Relaxed surfaces of KTh3As6Y4Te2 (R-3m)

Miller indices refer to the conventional cell with roughly a = 4.2 Å, c = 85.6 Å. A slab's termination, or an adsorbate's site, needn't be the most stable one. Unless it was free, the lattice is the bulk crystal's, which may come from another functional.

A (0001) slab (12 As, 2 K, 4 Te, 6 Th and 8 Y atoms), relaxed in PBEsol:
32
Lattice="4.1767 0 0 0 7.2343 0 0 0 44.2022" pbc="T T F"
K 0 0.006 8.217
Te 0 2.485 10.205
Te 2.088 5.955 10.243
Y 2.088 1.221 12.004
Y 0 4.809 12.082
As 0 0.01 13.652
As 2.088 3.61 13.671
Y 0 2.405 15.267
Y 2.088 6.037 15.257
As 2.088 1.205 16.91
As 0 4.825 16.907
Th 0 0.001 18.647
Th 2.088 3.619 18.645
As 0 2.412 20.362
As 2.088 6.028 20.363
Th 2.088 1.206 22.101
Th 0 4.823 22.101
As 2.088 3.617 23.84
As 0 7.234 23.841
Th 0 2.411 25.555
Th 2.088 6.027 25.557
As 2.088 1.206 27.292
As 0 4.821 27.295
Y 0 0.006 28.935
Y 2.088 3.609 28.945
As 2.088 6.036 30.531
As 0 2.402 30.551
Y 0 4.836 32.12
Y 2.088 1.19 32.198
Te 2.088 3.691 33.959
Te 0 7.16 33.998
K 0 2.406 35.985

A (0001) slab with K beyond the crystal's formula (6 As, 2 K, 2 Te, 3 Th and 4 Y atoms), relaxed in PBEsol:
17
Lattice="4.1767 0 0 -2.0884 3.6172 0 0 0 44.2022" pbc="T T F"
K 0 0 8.013
Te 0 2.411 10.235
Y 2.088 1.206 12.105
As 0 0 13.663
Y 0 2.411 15.288
As 2.088 1.206 16.907
Th 0 0 18.641
As 0 2.411 20.363
Th 2.088 1.206 22.101
As 0 0 23.839
Th 0 2.411 25.561
As 2.088 1.206 27.295
Y 0 0 28.914
As 0 2.411 30.54
Y 2.088 1.206 32.097
Te 0 0 33.967
K 0 2.411 36.189
